Relaxed structures from a DFT study of the fcc Rh(111) / 12.4 H atoms per nm² / fcc Rh(111) junction

They can include metastable forms and reference structures, such as a clean host or a free molecule. Learned potentials proposed many of the starting structures, and made any amorphous part.

The stack (H7Rh90), relaxed in r2SCAN under constraints:
97
Lattice="8.0626 0 0 -4.0313 6.9825 0 0 0 33" pbc="T T F"
Rh 0 1.552 6.5
Rh 2.688 1.552 6.5
Rh 5.375 1.552 6.5
Rh -1.344 3.879 6.5
Rh 1.344 3.879 6.5
Rh 4.031 3.879 6.5
Rh -2.688 6.207 6.5
Rh 0 6.207 6.5
Rh 2.688 6.207 6.5
Rh 1.344 0.776 8.694
Rh 4.031 0.776 8.694
Rh 6.719 0.776 8.694
Rh 0 3.103 8.694
Rh 2.688 3.103 8.694
Rh 5.375 3.103 8.694
Rh -1.344 5.431 8.694
Rh 1.344 5.431 8.694
Rh 4.031 5.431 8.694
Rh 2.686 0.001 10.863
Rh 5.375 0 10.863
Rh 8.061 0.001 10.865
Rh 1.342 2.327 10.864
Rh 4.03 2.328 10.864
Rh 6.718 2.327 10.863
Rh -0.001 4.655 10.861
Rh 2.686 4.656 10.864
Rh 5.373 4.656 10.863
Rh -0.004 1.554 13.071
Rh 2.685 1.553 13.061
Rh 5.375 1.553 13.06
Rh -1.345 3.881 13.055
Rh 1.339 3.882 13.06
Rh 4.03 3.882 13.061
Rh -2.69 6.209 13.06
Rh -0.001 6.208 13.055
Rh 2.684 6.21 13.071
Rh -1.345 5.431 15.246
Rh 1.31 0.785 15.273
Rh 4.035 0.771 15.254
Rh 6.739 0.764 15.288
Rh -0.006 3.081 15.264
Rh 2.676 3.109 15.263
Rh 5.381 3.102 15.254
Rh 1.36 5.447 15.264
Rh 4.006 5.454 15.273
H 2.678 1.551 16.437
H 5.371 1.551 16.448
H 1.338 3.88 16.45
H 4.025 3.883 16.437
H -1.348 3.876 16.462
H -2.695 6.209 16.451
H -0.001 6.209 16.462
Rh 2.673 0.007 17.644
Rh 8.031 0.014 17.611
Rh -1.329 2.306 17.625
Rh 1.317 2.314 17.634
Rh 0 4.651 17.636
Rh 2.683 4.679 17.634
Rh 5.358 4.658 17.644
Rh 1.367 6.975 17.625
Rh 4.021 2.329 17.653
Rh -0.008 1.549 19.828
Rh 2.678 1.552 19.844
Rh 5.366 1.551 19.839
Rh -1.353 3.878 19.838
Rh 1.337 3.878 19.838
Rh 4.021 3.879 19.844
Rh -2.698 6.207 19.838
Rh -0.008 6.207 19.838
Rh 2.681 6.206 19.827
Rh 1.333 0.776 22.036
Rh 4.022 0.775 22.036
Rh 6.71 0.776 22.034
Rh -0.01 3.102 22.034
Rh 2.677 3.104 22.037
Rh 5.366 3.103 22.036
Rh -1.353 5.431 22.035
Rh 1.335 5.431 22.034
Rh 4.021 5.432 22.036
Rh 1.333 2.326 24.205
Rh 4.021 2.326 24.205
Rh 6.708 2.326 24.205
Rh -0.011 4.654 24.205
Rh 2.677 4.654 24.205
Rh 5.364 4.654 24.205
Rh -1.354 6.981 24.205
Rh 1.333 6.981 24.205
Rh 4.021 6.981 24.205
Rh -0.011 1.55 26.399
Rh 2.677 1.55 26.399
Rh 5.364 1.55 26.399
Rh -1.354 3.878 26.399
Rh 1.333 3.878 26.399
Rh 4.021 3.878 26.399
Rh -2.698 6.205 26.399
Rh -0.011 6.205 26.399
Rh 2.677 6.205 26.399

The stack (H7Rh90), relaxed in r2SCAN under constraints:
97
Lattice="8.0626 0 0 -4.0313 6.9825 0 0 0 33" pbc="T T F"
Rh 0 1.552 6.5
Rh 2.688 1.552 6.5
Rh 5.375 1.552 6.5
Rh -1.344 3.879 6.5
Rh 1.344 3.879 6.5
Rh 4.031 3.879 6.5
Rh -2.688 6.207 6.5
Rh 0 6.207 6.5
Rh 2.688 6.207 6.5
Rh 1.344 0.776 8.694
Rh 4.031 0.776 8.694
Rh 6.719 0.776 8.694
Rh 0 3.103 8.694
Rh 2.688 3.103 8.694
Rh 5.375 3.103 8.694
Rh -1.344 5.431 8.694
Rh 1.344 5.431 8.694
Rh 4.031 5.431 8.694
Rh -1.344 2.327 10.864
Rh 1.344 2.327 10.864
Rh 4.032 2.327 10.864
Rh -2.687 4.654 10.864
Rh 0 4.656 10.865
Rh 2.688 4.654 10.864
Rh -4.031 6.981 10.864
Rh -1.343 6.981 10.865
Rh 1.343 6.981 10.865
Rh 0.001 1.552 13.057
Rh 2.689 1.553 13.062
Rh 5.376 1.553 13.062
Rh -1.344 3.879 13.062
Rh 1.346 3.879 13.062
Rh 4.032 3.88 13.067
Rh -2.687 6.206 13.062
Rh 0.001 6.207 13.074
Rh 2.689 6.206 13.062
Rh 1.35 0.772 15.258
Rh 4.033 0.758 15.276
Rh 6.715 0.772 15.258
Rh 0.001 3.109 15.258
Rh 2.712 3.116 15.267
Rh 5.353 3.116 15.267
Rh -1.328 5.439 15.276
Rh 1.33 5.439 15.276
Rh 4.033 5.403 15.268
H 2.693 1.55 16.453
H 5.371 1.549 16.453
H -0.001 1.551 16.452
H -1.346 3.882 16.453
H 1.347 3.882 16.454
H -2.684 6.199 16.453
H 2.685 6.199 16.453
Rh 1.349 2.327 17.648
Rh 4.031 2.341 17.63
Rh 6.714 2.327 17.648
Rh 2.703 4.643 17.63
Rh 5.36 4.643 17.631
Rh 0 4.679 17.639
Rh -1.32 6.966 17.639
Rh 1.32 6.966 17.639
Rh 4.031 6.973 17.648
Rh 0 1.547 19.849
Rh 2.688 1.546 19.845
Rh 5.375 1.546 19.844
Rh -1.343 3.876 19.844
Rh 1.344 3.876 19.844
Rh 4.032 3.875 19.833
Rh -2.686 6.203 19.845
Rh 0 6.202 19.84
Rh 2.687 6.203 19.845
Rh 1.345 0.772 22.043
Rh 4.033 0.772 22.043
Rh 6.72 0.772 22.043
Rh 0.001 3.1 22.043
Rh 2.69 3.1 22.042
Rh 5.375 3.1 22.042
Rh -1.342 5.427 22.043
Rh 1.345 5.427 22.043
Rh 4.033 5.426 22.042
Rh 1.346 2.323 24.213
Rh 4.033 2.323 24.213
Rh 6.721 2.323 24.213
Rh 0.002 4.65 24.213
Rh 2.689 4.65 24.213
Rh 5.377 4.65 24.213
Rh -1.342 6.978 24.213
Rh 1.346 6.978 24.213
Rh 4.033 6.978 24.213
Rh 0.002 1.547 26.407
Rh 2.689 1.547 26.407
Rh 5.377 1.547 26.407
Rh -1.342 3.874 26.407
Rh 1.346 3.874 26.407
Rh 4.033 3.874 26.407
Rh -2.686 6.202 26.407
Rh 0.002 6.202 26.407
Rh 2.689 6.202 26.407

The stack (H7Rh90), relaxed in r2SCAN under constraints:
97
Lattice="8.0626 0 0 -4.0313 6.9825 0 0 0 33" pbc="T T F"
Rh 0 1.552 6.5
Rh 2.688 1.552 6.5
Rh 5.375 1.552 6.5
Rh -1.344 3.879 6.5
Rh 1.344 3.879 6.5
Rh 4.031 3.879 6.5
Rh -2.688 6.207 6.5
Rh 0 6.207 6.5
Rh 2.688 6.207 6.5
Rh 1.344 0.776 8.694
Rh 4.031 0.776 8.694
Rh 6.719 0.776 8.694
Rh 0 3.103 8.694
Rh 2.688 3.103 8.694
Rh 5.375 3.103 8.694
Rh -1.344 5.431 8.694
Rh 1.344 5.431 8.694
Rh 4.031 5.431 8.694
Rh 2.689 0 10.866
Rh 5.375 0 10.866
Rh 1.345 2.326 10.865
Rh 4.032 2.326 10.868
Rh 6.718 2.326 10.865
Rh 0 4.654 10.865
Rh 2.688 4.652 10.865
Rh 5.375 4.652 10.865
Rh -4.031 6.981 10.862
Rh 0.001 1.548 13.057
Rh 2.689 1.551 13.076
Rh 5.375 1.551 13.076
Rh -1.345 3.878 13.063
Rh 1.347 3.878 13.063
Rh 4.032 3.878 13.077
Rh -2.689 6.207 13.06
Rh 0.001 6.208 13.066
Rh 2.69 6.207 13.06
Rh 0.001 3.091 15.245
Rh 1.363 0.784 15.259
Rh 4.032 0.813 15.294
Rh 6.701 0.784 15.259
Rh 2.721 3.085 15.291
Rh 5.344 3.085 15.292
Rh -1.354 5.434 15.257
Rh 1.356 5.434 15.257
Rh 4.032 5.407 15.261
H -1.344 3.879 16.44
H 1.345 3.878 16.439
H 0 6.222 16.426
H 0 1.545 16.461
H -2.682 6.212 16.459
H 2.68 6.211 16.458
Rh 2.698 0.024 17.629
Rh 5.364 0.024 17.629
Rh 1.394 2.307 17.597
Rh 4.031 2.325 17.586
Rh 6.669 2.307 17.598
Rh 2.716 4.632 17.62
Rh 5.347 4.632 17.621
Rh 0 4.674 17.627
Rh 4.031 6.969 17.623
H 0 3.075 18.712
Rh 2.698 1.543 19.83
Rh 5.364 1.543 19.83
Rh 4.031 3.869 19.824
Rh -2.683 6.2 19.833
Rh 0 6.21 19.847
Rh 2.683 6.2 19.833
Rh 0 1.517 19.859
Rh -1.368 3.887 19.863
Rh 1.368 3.887 19.863
Rh 1.346 0.771 22.042
Rh 4.032 0.773 22.044
Rh 6.718 0.771 22.042
Rh 2.689 3.097 22.042
Rh 5.374 3.097 22.042
Rh -1.343 5.427 22.045
Rh 1.344 5.427 22.045
Rh 4.032 5.425 22.039
Rh 0 3.098 22.053
Rh 1.344 2.322 24.214
Rh 4.032 2.322 24.214
Rh 6.72 2.322 24.214
Rh 0.001 4.65 24.214
Rh 2.688 4.65 24.214
Rh 5.376 4.65 24.214
Rh -1.343 6.977 24.214
Rh 1.344 6.977 24.214
Rh 4.032 6.977 24.214
Rh 0.001 1.546 26.408
Rh 2.688 1.546 26.408
Rh 5.376 1.546 26.408
Rh -1.343 3.874 26.408
Rh 1.344 3.874 26.408
Rh 4.032 3.874 26.408
Rh -2.687 6.201 26.408
Rh 0.001 6.201 26.408
Rh 2.688 6.201 26.408

The stack (H7Rh90), relaxed in r2SCAN under constraints:
97
Lattice="8.0626 0 0 -4.0313 6.9825 0 0 0 33" pbc="T T F"
Rh 0 1.552 6.5
Rh 2.688 1.552 6.5
Rh 5.375 1.552 6.5
Rh -1.344 3.879 6.5
Rh 1.344 3.879 6.5
Rh 4.031 3.879 6.5
Rh -2.688 6.207 6.5
Rh 0 6.207 6.5
Rh 2.688 6.207 6.5
Rh 1.344 0.776 8.694
Rh 4.031 0.776 8.694
Rh 6.719 0.776 8.694
Rh 0 3.103 8.694
Rh 2.688 3.103 8.694
Rh 5.375 3.103 8.694
Rh -1.344 5.431 8.694
Rh 1.344 5.431 8.694
Rh 4.031 5.431 8.694
Rh 0 0 10.869
Rh -1.342 2.327 10.863
Rh 1.343 2.328 10.866
Rh 4.03 2.327 10.855
Rh -2.687 4.655 10.863
Rh 0.001 4.653 10.861
Rh 2.686 4.655 10.866
Rh -1.344 6.981 10.863
Rh 1.344 6.98 10.863
Rh 2.661 1.536 13.047
Rh 5.402 1.536 13.044
Rh 4.032 3.909 13.047
Rh -0.003 1.554 13.084
Rh -1.333 3.881 13.059
Rh 1.334 3.884 13.077
Rh -2.684 6.204 13.072
Rh 0.003 6.196 13.059
Rh 2.683 6.207 13.084
H 4.007 2.338 14.177
Rh 4.043 0.746 15.287
Rh 1.307 0.786 15.294
Rh 6.749 0.757 15.3
Rh 0.022 3.087 15.292
Rh 2.64 3.128 15.317
Rh 5.406 3.106 15.286
Rh -1.332 5.423 15.257
Rh 1.368 5.417 15.292
Rh 4.003 5.454 15.294
H 2.686 1.543 16.445
H 4.035 3.881 16.446
H -2.679 6.199 16.448
H 5.377 1.549 16.462
H -1.329 3.884 16.477
H 0.004 6.189 16.475
Rh 8.041 0.009 17.621
Rh -1.314 2.305 17.628
Rh 1.322 2.334 17.623
Rh 0.031 4.634 17.626
Rh 2.668 4.665 17.623
Rh 1.375 6.963 17.629
Rh 2.676 0.002 17.657
Rh 4.021 2.33 17.669
Rh 5.364 4.658 17.657
Rh 0.002 1.546 19.827
Rh 2.685 1.548 19.847
Rh 5.375 1.547 19.841
Rh -1.343 3.875 19.839
Rh 1.346 3.874 19.828
Rh 4.029 3.877 19.847
Rh -2.69 6.204 19.844
Rh 0 6.202 19.839
Rh 2.69 6.201 19.827
Rh 1.343 0.773 22.039
Rh 4.033 0.771 22.038
Rh 6.72 0.772 22.036
Rh 0.001 3.099 22.035
Rh 2.687 3.1 22.039
Rh 5.377 3.099 22.038
Rh -1.342 5.427 22.038
Rh 1.345 5.427 22.035
Rh 4.031 5.428 22.039
Rh 1.344 2.323 24.208
Rh 4.032 2.323 24.208
Rh 6.719 2.323 24.208
Rh 0.001 4.651 24.208
Rh 2.688 4.651 24.208
Rh 5.376 4.651 24.208
Rh -1.343 6.978 24.208
Rh 1.344 6.978 24.208
Rh 4.032 6.978 24.208
Rh 0.001 1.547 26.402
Rh 2.688 1.547 26.402
Rh 5.376 1.547 26.402
Rh -1.343 3.875 26.402
Rh 1.344 3.875 26.402
Rh 4.032 3.875 26.402
Rh -2.687 6.202 26.402
Rh 0.001 6.202 26.402
Rh 2.688 6.202 26.402

The stack (H7Rh90), relaxed in r2SCAN under constraints:
97
Lattice="8.0626 0 0 -4.0313 6.9825 0 0 0 33" pbc="T T F"
Rh 0 1.552 6.5
Rh 2.688 1.552 6.5
Rh 5.375 1.552 6.5
Rh -1.344 3.879 6.5
Rh 1.344 3.879 6.5
Rh 4.031 3.879 6.5
Rh -2.688 6.207 6.5
Rh 0 6.207 6.5
Rh 2.688 6.207 6.5
Rh 1.344 0.776 8.694
Rh 4.031 0.776 8.694
Rh 6.719 0.776 8.694
Rh 0 3.103 8.694
Rh 2.688 3.103 8.694
Rh 5.375 3.103 8.694
Rh -1.344 5.431 8.694
Rh 1.344 5.431 8.694
Rh 4.031 5.431 8.694
Rh 0 0 10.863
Rh 2.689 -0.001 10.865
Rh 5.374 0 10.867
Rh -1.344 2.327 10.866
Rh 1.344 2.327 10.865
Rh 4.032 2.325 10.865
Rh -2.686 4.653 10.863
Rh -0.001 4.654 10.867
Rh 2.687 4.654 10.863
Rh 0.001 1.55 13.06
Rh 2.693 1.55 13.067
Rh 5.372 1.551 13.076
Rh -1.346 3.881 13.074
Rh 1.346 3.88 13.063
Rh 4.033 3.877 13.059
Rh -2.685 6.206 13.056
Rh -0.001 6.21 13.075
Rh 2.687 6.207 13.06
Rh 1.376 0.779 15.241
Rh 4.04 5.425 15.236
Rh 4.03 0.778 15.301
Rh 6.691 0.79 15.263
Rh -0.024 3.114 15.257
Rh 2.701 3.073 15.253
Rh 5.389 3.087 15.277
Rh -1.325 5.425 15.277
Rh 1.317 5.449 15.265
H 0.005 1.549 16.433
H 1.342 3.89 16.423
H 4.024 3.873 16.444
H -2.687 6.204 16.449
H 2.664 6.201 16.427
Rh 5.346 0.016 17.599
Rh 1.373 2.33 17.566
Rh 4.046 2.298 17.582
Rh 6.668 2.33 17.568
Rh -2.665 4.63 17.598
Rh -0.024 4.689 17.576
Rh 2.686 4.654 17.626
Rh -1.292 6.977 17.56
Rh 4.01 6.97 17.597
H 1.365 0.762 18.716
H 0.011 3.098 18.697
Rh 5.371 1.542 19.813
Rh 2.723 1.559 19.839
Rh -1.363 3.888 19.836
Rh 4.031 3.875 19.819
Rh -2.684 6.174 19.845
Rh 0.01 6.207 19.82
Rh 2.676 6.202 19.832
Rh -0.023 1.537 19.868
Rh 1.367 3.898 19.855
Rh 1.347 0.772 22.045
Rh 4.033 0.771 22.035
Rh 6.717 0.771 22.038
Rh 0.001 3.1 22.047
Rh 2.69 3.098 22.037
Rh 5.376 3.097 22.032
Rh -1.34 5.428 22.035
Rh 1.343 5.429 22.039
Rh 4.032 5.426 22.035
Rh 1.345 2.323 24.206
Rh 4.033 2.323 24.206
Rh 6.72 2.323 24.206
Rh 0.001 4.65 24.206
Rh 2.689 4.65 24.206
Rh 5.376 4.65 24.206
Rh -1.342 6.978 24.206
Rh 1.345 6.978 24.206
Rh 4.033 6.978 24.206
Rh 0.001 1.547 26.4
Rh 2.689 1.547 26.4
Rh 5.376 1.547 26.4
Rh -1.342 3.874 26.4
Rh 1.345 3.874 26.4
Rh 4.033 3.874 26.4
Rh -2.686 6.202 26.4
Rh 0.001 6.202 26.4
Rh 2.689 6.202 26.4

The stack (H7Rh90), relaxed in r2SCAN under constraints:
97
Lattice="8.0626 0 0 -4.0313 6.9825 0 0 0 33" pbc="T T F"
Rh 0 1.552 6.5
Rh 2.688 1.552 6.5
Rh 5.375 1.552 6.5
Rh -1.344 3.879 6.5
Rh 1.344 3.879 6.5
Rh 4.031 3.879 6.5
Rh -2.688 6.207 6.5
Rh 0 6.207 6.5
Rh 2.688 6.207 6.5
Rh 1.344 0.776 8.694
Rh 4.031 0.776 8.694
Rh 6.719 0.776 8.694
Rh 0 3.103 8.694
Rh 2.688 3.103 8.694
Rh 5.375 3.103 8.694
Rh -1.344 5.431 8.694
Rh 1.344 5.431 8.694
Rh 4.031 5.431 8.694
Rh 2.688 -0.001 10.864
Rh 5.375 -0.001 10.864
Rh -1.344 2.328 10.865
Rh 1.345 2.327 10.863
Rh 4.031 2.327 10.865
Rh -0.001 4.654 10.865
Rh 2.688 4.653 10.865
Rh 5.375 4.653 10.867
Rh -4.031 6.981 10.863
Rh 0.002 1.552 13.058
Rh 2.688 1.554 13.068
Rh 5.375 1.554 13.063
Rh -1.345 3.878 13.075
Rh 1.346 3.876 13.061
Rh 4.032 3.878 13.074
Rh -2.688 6.208 13.064
Rh 0 6.208 13.061
Rh 2.69 6.207 13.056
Rh 6.723 0.782 15.246
Rh 1.347 5.424 15.242
Rh 1.366 0.791 15.257
Rh 4.007 0.798 15.264
Rh -0.013 3.108 15.264
Rh 2.712 3.086 15.279
Rh 5.368 3.128 15.291
Rh -1.351 5.411 15.273
Rh 4.037 5.405 15.265
H 5.374 1.57 16.437
H 1.338 3.87 16.444
H -2.686 6.196 16.442
H -0.007 6.207 16.439
H -0.006 1.561 16.458
H 2.691 6.207 16.45
Rh 2.681 0.017 17.618
Rh 5.366 0.022 17.615
Rh 1.367 2.311 17.609
Rh 4.013 2.341 17.602
Rh -1.353 2.355 17.626
Rh -0.044 4.63 17.605
Rh 2.728 4.622 17.594
Rh 5.376 4.624 17.613
Rh -4.018 6.978 17.629
H 1.351 5.414 18.712
Rh -0.004 1.548 19.83
Rh 2.691 1.547 19.818
Rh 5.374 1.557 19.838
Rh -1.354 3.872 19.832
Rh 4.04 3.87 19.826
Rh -2.687 6.198 19.831
Rh 1.342 3.845 19.856
Rh -0.026 6.215 19.859
Rh 2.711 6.215 19.859
Rh 1.344 0.773 22.034
Rh 4.031 0.774 22.038
Rh 6.718 0.773 22.039
Rh -0.002 3.099 22.038
Rh 2.689 3.099 22.037
Rh 5.374 3.1 22.04
Rh -1.345 5.425 22.039
Rh 1.344 5.426 22.048
Rh 4.032 5.424 22.038
Rh 1.344 2.323 24.208
Rh 4.031 2.323 24.208
Rh 6.719 2.323 24.208
Rh 0 4.65 24.208
Rh 2.687 4.65 24.208
Rh 5.375 4.65 24.208
Rh -1.344 6.978 24.208
Rh 1.344 6.978 24.208
Rh 4.031 6.978 24.208
Rh 0 1.547 26.402
Rh 2.687 1.547 26.402
Rh 5.375 1.547 26.402
Rh -1.344 3.874 26.402
Rh 1.344 3.874 26.402
Rh 4.031 3.874 26.402
Rh -2.688 6.202 26.402
Rh 0 6.202 26.402
Rh 2.687 6.202 26.402

The stack (H7Rh90), relaxed in r2SCAN under constraints:
97
Lattice="8.0626 0 0 -4.0313 6.9825 0 0 0 33" pbc="T T F"
Rh 0 1.552 6.5
Rh 2.688 1.552 6.5
Rh 5.375 1.552 6.5
Rh -1.344 3.879 6.5
Rh 1.344 3.879 6.5
Rh 4.031 3.879 6.5
Rh -2.688 6.207 6.5
Rh 0 6.207 6.5
Rh 2.688 6.207 6.5
Rh 1.344 0.776 8.694
Rh 4.031 0.776 8.694
Rh 6.719 0.776 8.694
Rh 0 3.103 8.694
Rh 2.688 3.103 8.694
Rh 5.375 3.103 8.694
Rh -1.344 5.431 8.694
Rh 1.344 5.431 8.694
Rh 4.031 5.431 8.694
Rh 1.345 2.327 10.864
Rh 4.032 2.326 10.868
Rh 6.718 2.325 10.865
Rh 0.001 4.654 10.865
Rh 2.688 4.654 10.867
Rh 5.374 4.653 10.865
Rh -1.343 6.981 10.864
Rh 1.345 6.981 10.867
Rh 4.03 6.98 10.864
Rh -0.002 1.549 13.059
Rh 2.688 1.55 13.066
Rh 5.377 1.552 13.077
Rh -1.347 3.875 13.06
Rh 1.343 3.876 13.063
Rh 4.034 3.878 13.077
Rh -2.69 6.203 13.059
Rh -0.001 6.205 13.063
Rh 2.691 6.207 13.073
Rh 1.334 0.767 15.25
Rh -0.009 3.093 15.249
Rh -1.355 5.423 15.249
Rh 4.058 0.788 15.276
Rh 6.698 0.76 15.282
Rh 2.715 3.116 15.276
Rh 5.351 3.087 15.286
Rh 1.372 5.444 15.263
Rh 4.01 5.416 15.282
H 2.694 1.551 16.438
H -1.364 3.863 16.444
H 1.341 3.876 16.445
H 0 6.2 16.446
H -0.006 1.55 16.455
H -2.69 6.198 16.453
Rh 2.69 0.007 17.64
Rh 5.396 0.035 17.581
Rh 1.354 2.321 17.64
Rh 4.053 2.336 17.614
Rh 6.691 2.308 17.62
Rh -0.01 4.645 17.618
Rh 5.347 4.636 17.62
Rh 2.732 4.65 17.582
Rh 4.011 6.967 17.611
H 1.358 5.439 18.714
Rh 0 1.55 19.834
Rh 2.693 1.55 19.841
Rh 5.374 1.555 19.829
Rh -1.351 3.871 19.841
Rh 4.038 3.87 19.829
Rh -2.685 6.201 19.834
Rh 2.713 6.216 19.848
Rh 1.347 3.849 19.863
Rh -0.022 6.218 19.863
Rh 1.343 0.771 22.041
Rh 4.034 0.774 22.044
Rh 6.718 0.773 22.041
Rh -0.002 3.099 22.044
Rh 2.69 3.1 22.044
Rh 5.375 3.099 22.043
Rh -1.345 5.425 22.044
Rh 4.032 5.425 22.041
Rh 1.345 5.428 22.052
Rh 1.345 2.324 24.214
Rh 4.032 2.324 24.214
Rh 6.72 2.324 24.214
Rh 0.001 4.651 24.214
Rh 2.688 4.651 24.214
Rh 5.376 4.651 24.214
Rh -1.343 6.979 24.214
Rh 1.345 6.979 24.214
Rh 4.032 6.979 24.214
Rh 0.001 1.548 26.408
Rh 2.688 1.548 26.408
Rh 5.376 1.548 26.408
Rh -1.343 3.875 26.408
Rh 1.345 3.875 26.408
Rh 4.032 3.875 26.408
Rh -2.687 6.203 26.408
Rh 0.001 6.203 26.408
Rh 2.688 6.203 26.408

The stack (H7Rh90), relaxed in r2SCAN under constraints:
97
Lattice="8.0626 0 0 -4.0313 6.9825 0 0 0 33" pbc="T T F"
Rh 0 1.552 6.5
Rh 2.688 1.552 6.5
Rh 5.375 1.552 6.5
Rh -1.344 3.879 6.5
Rh 1.344 3.879 6.5
Rh 4.031 3.879 6.5
Rh -2.688 6.207 6.5
Rh 0 6.207 6.5
Rh 2.688 6.207 6.5
Rh 1.344 0.776 8.694
Rh 4.031 0.776 8.694
Rh 6.719 0.776 8.694
Rh 0 3.103 8.694
Rh 2.688 3.103 8.694
Rh 5.375 3.103 8.694
Rh -1.344 5.431 8.694
Rh 1.344 5.431 8.694
Rh 4.031 5.431 8.694
Rh 2.689 -0.001 10.863
Rh 1.345 2.328 10.867
Rh 4.031 2.327 10.864
Rh 6.718 2.326 10.861
Rh 0.002 4.655 10.864
Rh 2.687 4.655 10.867
Rh 5.374 4.654 10.856
Rh 1.345 6.98 10.862
Rh 4.03 6.981 10.864
Rh -1.32 3.863 13.044
Rh -2.689 6.236 13.046
Rh 5.377 1.543 13.059
Rh -0.005 1.552 13.066
Rh 2.69 1.552 13.072
Rh 1.343 3.881 13.083
Rh 4.004 3.864 13.058
Rh 0.01 6.209 13.065
Rh 2.679 6.21 13.077
H 5.358 4.671 14.18
Rh 1.335 0.789 15.274
Rh 4.041 0.779 15.266
Rh 6.719 0.752 15.267
Rh 0.028 3.109 15.276
Rh 2.679 3.134 15.309
Rh 5.357 3.087 15.298
Rh -1.323 5.429 15.295
Rh 1.375 5.409 15.301
Rh 3.978 5.423 15.333
H 2.693 1.546 16.445
H -2.684 6.206 16.441
H -0.005 1.544 16.472
H 5.377 1.533 16.479
H -1.346 3.876 16.46
H 0.018 6.212 16.456
Rh -1.342 2.325 17.64
Rh 1.354 2.352 17.637
Rh 4.019 2.352 17.638
Rh 0.03 4.643 17.638
Rh 2.687 4.649 17.596
Rh 1.365 6.955 17.636
Rh 4.014 6.956 17.639
Rh 5.345 4.646 17.651
Rh -1.345 6.98 17.666
Rh 0.001 1.546 19.838
Rh 2.687 1.547 19.845
Rh 5.373 1.545 19.839
Rh -1.343 3.876 19.841
Rh 1.346 3.876 19.829
Rh 4.028 3.875 19.832
Rh -2.688 6.203 19.848
Rh 0.001 6.202 19.845
Rh 2.687 6.199 19.83
Rh 1.343 0.772 22.04
Rh 4.032 0.772 22.039
Rh 6.719 0.771 22.037
Rh 0 3.1 22.037
Rh 2.688 3.101 22.038
Rh 5.375 3.1 22.037
Rh -1.344 5.426 22.04
Rh 1.345 5.426 22.037
Rh 4.03 5.426 22.038
Rh 1.344 2.323 24.208
Rh 4.031 2.323 24.208
Rh 6.719 2.323 24.208
Rh 0 4.65 24.208
Rh 2.688 4.65 24.208
Rh 5.375 4.65 24.208
Rh -1.344 6.978 24.208
Rh 1.344 6.978 24.208
Rh 4.031 6.978 24.208
Rh 0 1.547 26.403
Rh 2.688 1.547 26.403
Rh 5.375 1.547 26.403
Rh -1.344 3.874 26.403
Rh 1.344 3.874 26.403
Rh 4.031 3.874 26.403
Rh -2.687 6.202 26.403
Rh 0 6.202 26.403
Rh 2.688 6.202 26.403

The stack (H7Rh90), relaxed in r2SCAN under constraints:
97
Lattice="8.0626 0 0 -4.0313 6.9825 0 0 0 33" pbc="T T F"
Rh 0 1.552 6.5
Rh 2.688 1.552 6.5
Rh 5.375 1.552 6.5
Rh -1.344 3.879 6.5
Rh 1.344 3.879 6.5
Rh 4.031 3.879 6.5
Rh -2.688 6.207 6.5
Rh 0 6.207 6.5
Rh 2.688 6.207 6.5
Rh 1.344 0.776 8.694
Rh 4.031 0.776 8.694
Rh 6.719 0.776 8.694
Rh 0 3.103 8.694
Rh 2.688 3.103 8.694
Rh 5.375 3.103 8.694
Rh -1.344 5.431 8.694
Rh 1.344 5.431 8.694
Rh 4.031 5.431 8.694
Rh 2.688 0.001 10.866
Rh 1.345 2.326 10.864
Rh 4.031 2.327 10.867
Rh 6.718 2.327 10.863
Rh 0 4.655 10.864
Rh 2.688 4.654 10.865
Rh 5.374 4.654 10.864
Rh 1.344 6.981 10.865
Rh 4.031 6.981 10.863
Rh -0.001 1.549 13.055
Rh 2.687 1.553 13.075
Rh 5.376 1.551 13.063
Rh -1.345 3.878 13.056
Rh 1.346 3.879 13.06
Rh 4.031 3.88 13.075
Rh -2.69 6.206 13.063
Rh 0.001 6.207 13.064
Rh 2.69 6.206 13.069
Rh 0.005 3.097 15.234
Rh 6.723 0.748 15.256
Rh 1.355 0.784 15.264
Rh 4.015 0.794 15.275
Rh 2.712 3.099 15.288
Rh 5.348 3.114 15.266
Rh -1.353 5.431 15.255
Rh 1.377 5.438 15.264
Rh 4.006 5.417 15.281
H 5.363 1.536 16.436
H 1.344 3.881 16.447
H -2.679 6.216 16.442
H 0.005 6.223 16.426
H 0 1.54 16.458
H -1.349 3.88 16.451
Rh 2.691 0.023 17.635
Rh 1.395 2.306 17.596
Rh 4.006 2.339 17.611
Rh 6.693 2.312 17.607
Rh 5.34 4.647 17.617
Rh 0.006 4.679 17.616
Rh 2.72 4.662 17.594
Rh 1.358 6.97 17.626
Rh 4.017 6.953 17.61
H 0.013 3.09 18.726
Rh 2.698 1.544 19.832
Rh 5.365 1.543 19.838
Rh 4.033 3.872 19.82
Rh -2.682 6.203 19.831
Rh 0 6.213 19.844
Rh 2.686 6.202 19.818
Rh 0.002 1.517 19.856
Rh -1.368 3.89 19.859
Rh 1.373 3.89 19.856
Rh 1.346 0.772 22.039
Rh 4.032 0.773 22.042
Rh 6.719 0.771 22.038
Rh 0.001 3.099 22.048
Rh 2.69 3.099 22.038
Rh 5.375 3.099 22.038
Rh -1.343 5.428 22.04
Rh 1.346 5.429 22.039
Rh 4.031 5.427 22.034
Rh 1.345 2.323 24.208
Rh 4.032 2.323 24.208
Rh 6.72 2.323 24.208
Rh 0.001 4.65 24.208
Rh 2.689 4.65 24.208
Rh 5.376 4.65 24.208
Rh -1.343 6.978 24.208
Rh 1.345 6.978 24.208
Rh 4.032 6.978 24.208
Rh 0.001 1.547 26.403
Rh 2.689 1.547 26.403
Rh 5.376 1.547 26.403
Rh -1.343 3.875 26.403
Rh 1.345 3.875 26.403
Rh 4.032 3.875 26.403
Rh -2.686 6.202 26.403
Rh 0.001 6.202 26.403
Rh 2.689 6.202 26.403
